Relaxed crystal structures

La11Rh4In9 (Cmmm), relaxed in r2SCAN:
{"group": "Cmmm", "cell": {"a": 15.169, "b": 22.534, "c": 3.909}, "sites": [["La", "2a", 0, 0, 0], ["La", "4g", 0.3137, 0, 0], ["La", "4i", 0, 0.1614, 0], ["La", "4i", 0, 0.3754, 0], ["La", "8p", 0.2478, 0.1697, 0], ["Rh", "8q", 0.1584, 0.3956, 0.5], ["In", "2c", 0.5, 0, 0.5], ["In", "8q", 0.0994, 0.2655, 0.5], ["In", "8q", 0.1512, 0.0682, 0.5]]}

LaRh (P63/mmc), relaxed in r2SCAN:
{"group": "P6_3/mmc", "cell": {"a": 4.784, "c": 5.939}, "sites": [["La", "2c", "1/3", "2/3", 0.25], ["Rh", "2d", "1/3", "2/3", 0.75]]}

La7Rh6 (P63/m), relaxed in r2SCAN:
{"group": "P6_3/m", "cell": {"a": 11.605, "c": 5.965}, "sites": [["La", "2c", "1/3", "2/3", 0.25], ["La", "6h", 0.196, 0.2432, 0.25], ["La", "6h", 0.475, 0.0937, 0.25], ["Rh", "12i", 0.2788, 0.858, 0.0001]]}

La8Rh7 (P-3m1), relaxed in r2SCAN:
{"group": "P-3m1", "cell": {"a": 8.738, "c": 5.995}, "sites": [["La", "6i", 0.1683, 0.8317, 0.2586], ["La", "2d", "1/3", "2/3", 0.7585], ["Rh", "1b", 0, 0, 0.5], ["Rh", "3e", 0.5, 0, 0], ["Rh", "3f", 0.5, 0, 0.5]]}

La6Rh5 (P-31m), relaxed in r2SCAN:
{"group": "P-31m", "cell": {"a": 7.532, "c": 6.027}, "sites": [["La", "6k", 0.3346, 0, 0.2551], ["Rh", "1b", 0, 0, 0.5], ["Rh", "2c", "1/3", "2/3", 0], ["Rh", "2d", "1/3", "2/3", 0.5]]}

La6Rh5 (P-31m), relaxed in LDA:
{"group": "P-31m", "cell": {"a": 7.391, "c": 5.846}, "sites": [["La", "6k", 0.3332, 0, 0.2538], ["Rh", "1b", 0, 0, 0.5], ["Rh", "2c", "1/3", "2/3", 0], ["Rh", "2d", "1/3", "2/3", 0.5]]}

La6Rh5 (P-31c), relaxed in r2SCAN:
{"group": "P-31c", "cell": {"a": 7.527, "c": 12.098}, "sites": [["La", "12i", 0.332, -0.0011, 0.3777], ["Rh", "2a", 0, 0, 0.25], ["Rh", "2b", 0, 0, 0], ["Rh", "2c", "1/3", "2/3", 0.25], ["Rh", "4f", "1/3", "2/3", 0.0044]]}

La6Rh5 (Amm2), relaxed in r2SCAN:
{"group": "Amm2", "cell": {"a": 12.637, "b": 3.949, "c": 11.398}, "sites": [["La", "2a", 0, 0, 0.138], ["La", "4c", 0.1766, 0, 0.8768], ["La", "4c", 0.3345, 0, 0.1509], ["La", "2b", 0.5, 0, 0.8789], ["Rh", "4c", 0.1643, 0, 0.6107], ["Rh", "4c", 0.3275, 0, 0.4247], ["Rh", "2b", 0.5, 0, 0.6042]]}

La6Rh5 (Pnnm), relaxed in r2SCAN:
{"group": "Pnnm", "cell": {"a": 7.532, "b": 6.039, "c": 13.059}, "sites": [["La", "4g", 0.3346, 0.254, 0], ["La", "8h", 0.8321, 0.2614, 0.168], ["Rh", "2c", 0, 0.5, 0], ["Rh", "4e", 0, 0, 0.3318], ["Rh", "4f", 0, 0.5, 0.3352]]}
